Relaxed surfaces of Sr4Ta2O9 (P-3c1)

Miller indices refer to the conventional cell with roughly a = 5.9 Å, c = 15.4 Å. A slab's termination, or an adsorbate's site, needn't be the most stable one. Unless it was free, the lattice is the bulk crystal's, which may come from another functional.

A (10-10) slab (54 O, 24 Sr and 12 Ta atoms), relaxed in r2SCAN with the first 30 atoms held:
90
Lattice="5.9045 0 0 0 15.1678 0 0 0 29.036" pbc="T T F"
Sr 2.952 3.021 12.813
Sr 2.952 7.15 12.813
Sr 2.952 10.605 12.813
Sr 2.952 14.734 12.813
O 0.658 6.187 12.931
O 5.246 13.771 12.931
O 1.045 1.397 13.155
O 4.86 8.981 13.155
O 5.173 3.792 13.251
O 0.732 11.376 13.251
O 4.202 1.397 14.295
O 1.703 8.981 14.295
Ta 0 2.256 14.518
O 1.463 3.792 14.518
Ta 0 5.328 14.518
Ta 0 9.84 14.518
O 4.441 11.376 14.518
Ta 0 12.912 14.518
O 4.202 6.187 14.741
O 1.703 13.771 14.741
O 5.173 3.792 15.785
O 0.732 11.376 15.785
O 1.045 6.187 15.881
O 4.86 13.771 15.881
O 0.658 1.397 16.104
O 5.246 8.981 16.104
Sr 2.952 0.434 16.222
Sr 2.952 4.563 16.222
Sr 2.952 8.018 16.222
Sr 2.952 12.147 16.222
Sr 5.897 6.969 7.729
Sr 0.008 14.553 7.729
O 2.497 3.193 8.033
O 3.408 10.777 8.033
O 4.308 1.083 8.168
Sr 0.033 3.212 8.152
O 4.278 5.301 8.19
O 1.596 8.667 8.168
Sr 5.871 10.796 8.152
O 1.626 12.885 8.19
O 1.268 0.86 9.006
O 1.259 5.501 8.998
O 4.636 8.444 9.006
O 4.646 13.085 8.998
Ta 2.953 1.718 9.31
Ta 2.952 9.302 9.31
Ta 2.948 4.695 9.383
Ta 2.957 12.279 9.383
O 4.377 3.192 9.952
O 1.527 10.776 9.952
O 1.712 3.188 10.462
O 4.193 10.772 10.462
O 3.437 0.999 11.015
O 3.413 5.491 11.041
O 2.468 8.583 11.015
O 2.492 13.075 11.041
Sr 5.864 1.339 11.069
Sr 5.847 4.885 11.121
Sr 0.041 8.923 11.069
Sr 0.057 12.469 11.121
Sr 5.847 2.699 17.915
Sr 0.057 10.283 17.915
O 3.413 2.093 17.995
Sr 5.864 6.245 17.967
O 3.437 6.585 18.021
O 2.492 9.677 17.995
Sr 0.041 13.829 17.967
O 2.468 14.169 18.021
O 1.712 4.396 18.574
O 4.193 11.98 18.574
O 4.377 4.392 19.084
O 1.527 11.976 19.084
Ta 2.948 2.889 19.653
Ta 2.953 5.866 19.726
Ta 2.957 10.473 19.653
Ta 2.952 13.45 19.726
O 1.259 2.083 20.038
O 1.268 6.723 20.03
O 4.646 9.667 20.038
O 4.636 14.307 20.03
O 4.278 2.283 20.846
O 1.626 9.867 20.846
Sr 0.033 4.371 20.884
O 4.308 6.501 20.868
Sr 5.871 11.955 20.884
O 1.596 14.085 20.868
O 2.497 4.391 21.003
O 3.408 11.975 21.003
Sr 5.897 0.615 21.307
Sr 0.008 8.199 21.307

A (10-13) slab (54 O, 24 Sr and 12 Ta atoms), relaxed in r2SCAN with the first 35 atoms held:
90
Lattice="5.9045 0 0 2.9523 21.5729 0 0 0 27.9132" pbc="T T F"
O 7.154 15.442 12.097
Sr 2.952 19.933 12.108
O 1.249 0.555 12.221
O 4.441 7.998 12.159
Sr 5.905 17.637 12.21
O 5.246 10.81 12.746
Sr 5.905 13.394 12.767
Ta 2.952 15.887 12.864
O 6.949 21.317 13.023
O 1.907 3.648 13.093
O 6.636 7.097 13.05
O 8.125 17.868 13.066
Ta 5.905 9.078 13.251
Sr 2.952 11.571 13.348
O 3.61 14.155 13.369
O 4.655 2.837 13.894
Sr 2.952 7.328 13.906
Sr 5.905 5.032 14.008
O 1.703 9.523 14.019
O 4.416 16.967 13.957
O 3.61 19.779 14.544
Sr 5.905 0.789 14.565
Ta 2.952 3.282 14.662
O 4.86 8.713 14.82
O 2.221 16.065 14.848
O 3.684 5.263 14.863
O 6.949 12.616 14.891
Ta 2.952 18.047 15.049
Sr 5.905 20.54 15.146
O 2.294 1.55 15.167
O 4.202 11.806 15.692
Sr 5.905 16.297 15.703
O 1.489 4.362 15.754
Sr 2.952 14 15.805
O 7.154 18.492 15.817
O 7.192 19.459 7.926
Sr 2.984 21.037 8.444
O 4.273 19.028 8.522
O 2.205 14.142 8.91
Sr 2.806 17.351 9.124
O 3.242 11.067 9.212
Ta 5.937 19.539 9.307
O 5.158 21.419 9.426
O 5.103 7.453 9.546
O 6.461 17.627 9.812
Ta 2.97 12.768 9.902
Sr 6.005 15.222 9.954
Sr 3.018 8.405 10.166
Sr 5.801 10.793 10.312
O 7.455 20.679 10.308
O 1.808 6.368 10.461
O 4.717 13.142 10.478
O 3.597 1.895 10.961
Sr 3.028 4.395 11.13
Ta 5.989 6.901 11.078
O 1.748 12.36 11.247
O 3.928 16.208 11.189
O 6.786 8.937 11.267
O 5.275 19.705 11.297
Ta 2.968 0.15 11.446
O 5.306 5.103 11.442
Sr 5.824 2.489 11.789
Sr 2.871 9.899 16.27
O 2.371 7.292 16.359
O 5.277 14.217 16.497
O 7.713 21.567 16.452
Ta 5.894 12.201 16.561
O 3.978 17.654 16.58
O 3.731 3.467 16.661
Ta 2.999 5.447 16.871
Sr 6.012 7.857 16.906
O 6.516 10.405 16.953
O 4.524 20.955 17.08
O 4.71 5.957 17.509
O 7.373 13.205 17.608
Sr 2.832 1.316 17.736
Sr 5.955 3.804 17.771
O 6.518 16.205 18.11
Ta 8.673 21.207 18.083
O 1.945 5.186 18.342
O 4.95 12.5 18.334
Sr 5.568 19.222 18.271
O 0.402 1.382 18.553
Ta 5.794 14.464 18.569
Sr 2.794 17.06 18.627
O 3.252 19.471 18.897
O 6.957 21.119 18.935
O 4.059 15.046 19.11
Sr 2.85 13.056 19.534
O 6.726 14.141 20.118

A (10-12) slab (54 O, 24 Sr and 12 Ta atoms), relaxed in r2SCAN with the first 34 atoms held:
90
Lattice="5.9045 0 0 0 18.2935 0 0 0 28.8177" pbc="T T F"
Sr 0 6.26 12.013
Sr 2.952 15.407 12.013
Sr 2.952 4.028 12.564
O 1.907 7.797 12.638
Sr 0 13.175 12.564
O 1.045 16.944 12.638
O 1.703 1.854 12.885
O 1.249 11.001 12.885
O 0.732 4.423 13.358
O 2.221 13.57 13.358
Ta 0 2.441 13.55
Ta 2.952 11.588 13.55
Sr 0 9.125 13.945
Sr 2.952 18.271 13.945
O 5.246 0.842 14.385
O 4.441 3.715 14.409
O 5.246 6.587 14.432
O 3.61 9.989 14.385
O 4.416 12.861 14.409
O 3.61 15.734 14.432
Sr 2.952 7.452 14.873
Sr 0 16.598 14.873
Ta 0 4.988 15.267
Ta 2.952 14.135 15.267
O 0.732 3.006 15.46
O 2.221 12.153 15.46
O 1.703 5.575 15.933
O 1.249 14.722 15.933
O 1.045 8.779 16.18
O 1.907 17.926 16.18
Sr 2.952 3.401 16.253
Sr 0 12.548 16.253
Sr 0 1.17 16.804
Sr 2.952 10.316 16.804
O 2.032 5.208 7.831
O 0.921 14.354 7.831
Sr 0.085 6.524 8.199
Sr 2.868 15.671 8.199
O 4.762 4.612 8.885
O 4.095 13.759 8.885
O 3.86 7.202 9.209
O 4.997 16.349 9.209
Ta 3.037 5.293 9.369
Ta 5.819 14.44 9.369
Sr 0.14 2.849 9.82
Sr 2.812 11.995 9.82
O 1.476 6.619 10.105
O 1.476 15.766 10.105
O 0.655 0.352 10.184
O 2.386 3.578 10.181
O 2.297 9.499 10.184
O 0.566 12.724 10.181
Sr 2.899 1.089 10.828
Sr 0.053 10.236 10.828
Ta 2.956 7.873 10.981
Ta 5.901 17.02 10.981
O 3.594 5.892 11.355
O 5.263 15.039 11.355
O 4.634 8.457 11.737
O 4.223 17.604 11.737
O 4.871 2.482 11.936
O 3.986 11.629 11.936
O 4.871 4.947 16.882
O 3.986 14.094 16.882
O 4.223 8.119 17.081
O 4.634 17.266 17.081
O 3.594 1.538 17.463
O 5.263 10.684 17.463
Ta 5.901 8.703 17.837
Ta 2.956 17.85 17.837
Sr 2.899 6.34 17.99
Sr 0.053 15.487 17.99
O 2.386 3.852 18.636
O 0.655 7.077 18.634
O 0.566 12.999 18.636
O 2.297 16.224 18.634
O 1.476 0.81 18.713
O 1.476 9.957 18.713
Sr 0.14 4.581 18.997
Sr 2.812 13.728 18.997
Ta 3.037 2.137 19.448
Ta 5.819 11.283 19.448
O 3.86 0.227 19.608
O 4.997 9.374 19.608
O 4.762 2.817 19.933
O 4.095 11.964 19.933
Sr 0.085 0.905 20.619
Sr 2.868 10.052 20.619
O 2.032 2.222 20.986
O 0.921 11.369 20.986

A (01-12) slab (54 O, 24 Sr and 12 Ta atoms), relaxed in r2SCAN:
90
Lattice="5.9045 0 0 0 18.2935 0 0 0 27.0507" pbc="T T F"
O 5.118 8.519 8.019
O 3.739 17.665 8.019
Sr 3.1 1.545 8.139
O 5.29 2.625 8.111
O 4.246 5.353 8.13
Sr 3.069 7.567 8.133
Sr 5.757 10.692 8.139
O 3.567 11.772 8.111
O 4.611 14.499 8.13
Sr 5.788 16.714 8.133
Ta 5.756 4.438 8.658
Ta 3.101 13.585 8.658
O 1.152 5.836 8.785
O 1.8 14.983 8.785
O 1.489 3.088 9.325
O 1.463 12.235 9.325
O 1.029 0.312 9.434
O 1.924 9.459 9.434
Ta 0.139 1.805 10.072
Sr 0.022 7.795 10.07
Ta 2.813 10.952 10.072
Sr 2.93 16.941 10.07
Sr 2.878 4.791 10.236
Sr 0.074 13.938 10.236
O 4.205 1.351 10.363
O 5.208 4.152 10.403
O 4.652 10.498 10.363
O 3.649 13.299 10.403
O 3.578 7.126 10.845
O 5.278 16.272 10.845
O 0.695 2.033 11.87
O 2.257 11.18 11.87
O 1.262 8.146 12.344
O 1.69 17.293 12.344
Sr 2.993 1.336 12.498
O 2.192 5.308 12.46
Sr 5.864 10.482 12.498
O 0.76 14.455 12.46
Ta 2.942 7.275 12.631
Ta 0.01 16.422 12.631
Sr 0.002 4.372 12.663
Sr 2.95 13.519 12.663
O 3.986 8.765 13.287
O 4.87 17.911 13.287
O 4.394 6.003 13.525
O 4.462 15.149 13.525
O 3.986 3.241 13.763
O 4.87 12.387 13.763
Ta 2.942 4.73 14.42
Sr 0.002 7.633 14.387
Ta 0.01 13.877 14.42
Sr 2.95 16.78 14.387
Sr 5.864 1.523 14.552
O 2.192 6.698 14.59
Sr 2.993 10.67 14.552
O 0.76 15.844 14.59
O 1.262 3.859 14.707
O 1.69 13.006 14.707
O 2.257 0.826 15.181
O 0.695 9.972 15.181
O 3.578 4.88 16.205
O 5.278 14.027 16.205
O 5.208 7.853 16.648
O 3.649 17 16.648
O 4.652 1.507 16.687
O 4.205 10.654 16.687
Sr 2.878 7.214 16.814
Sr 0.074 16.361 16.814
Ta 2.813 1.053 16.978
Sr 0.022 4.211 16.98
Ta 0.139 10.2 16.978
Sr 2.93 13.358 16.98
O 1.924 2.547 17.616
O 1.029 11.693 17.616
O 1.489 8.917 17.725
O 1.463 18.064 17.725
O 1.152 6.169 18.265
O 1.8 15.316 18.265
Ta 5.756 7.567 18.393
Ta 3.101 16.714 18.393
O 3.567 0.233 18.94
Sr 5.757 1.313 18.911
Sr 3.069 4.438 18.918
O 4.246 6.653 18.921
O 5.29 9.38 18.94
Sr 3.1 10.46 18.911
Sr 5.788 13.585 18.918
O 4.611 15.799 18.921
O 5.118 3.487 19.032
O 3.739 12.634 19.032
